Relaxed crystal structures

LaCI (C2/m), relaxed in r2SCAN+rVV10:
{"group": "C2/m", "cell": {"a": 7.604, "b": 4.146, "c": 10.951, "beta": 100.65}, "sites": [["La", "4i", 0.095, 0, 0.3601], ["C", "4i", 0.4161, 0, 0.4711], ["I", "4i", 0.2946, 0, 0.842]]}

LaGeI (P-3m1), relaxed in r2SCAN+rVV10:
{"group": "P-3m1", "cell": {"a": 4.39, "c": 11.651}, "sites": [["La", "2c", 0, 0, 0.6751], ["Ge", "2d", "1/3", "2/3", 0.4897], ["I", "2d", "1/3", "2/3", 0.8556]]}

ScCF (C2/m), relaxed in r2SCAN+rVV10:
{"group": "C2/m", "cell": {"a": 6.979, "b": 3.22, "c": 7.1, "beta": 93.99}, "sites": [["Sc", "4i", 0.1344, 0, 0.3087], ["C", "4i", 0.4189, 0, 0.4449], ["F", "4i", 0.3356, 0, 0.8656]]}

YSiCl (Cmcm), relaxed in r2SCAN+rVV10:
{"group": "Cmcm", "cell": {"a": 4.098, "b": 19.615, "c": 3.712}, "sites": [["Y", "4c", 0, 0.0908, 0.25], ["Si", "4c", 0, 0.4639, 0.25], ["Cl", "4c", 0, 0.8114, 0.25]]}

LaCCl (C2/m), relaxed in r2SCAN+rVV10:
{"group": "C2/m", "cell": {"a": 7.314, "b": 4.019, "c": 9.628, "beta": 101.02}, "sites": [["La", "4i", 0.085, 0, 0.3323], ["C", "4i", 0.415, 0, 0.4616], ["Cl", "4i", 0.3005, 0, 0.851]]}

AcCBr (C2/m), relaxed in r2SCAN+rVV10:
{"group": "C2/m", "cell": {"a": 7.717, "b": 4.206, "c": 10.339, "beta": 101.37}, "sites": [["Ac", "4i", 0.0892, 0, 0.3417], ["C", "4i", 0.4173, 0, 0.4674], ["Br", "4i", 0.2989, 0, 0.8523]]}

AcCBr (C2/m), relaxed in optB86b-vdW:
{"group": "C2/m", "cell": {"a": 7.708, "b": 4.192, "c": 10.332, "beta": 101.39}, "sites": [["Ac", "4i", 0.0882, 0, 0.3426], ["C", "4i", 0.4165, 0, 0.4677], ["Br", "4i", 0.2998, 0, 0.852]]}

YCBr (C2/m), relaxed in optB86b-vdW:
{"group": "C2/m", "cell": {"a": 6.933, "b": 3.761, "c": 9.987, "beta": 99.89}, "sites": [["Y", "4i", 0.0871, 0, 0.3516], ["C", "4i", 0.4114, 0, 0.4612], ["Br", "4i", 0.3012, 0, 0.8394]]}
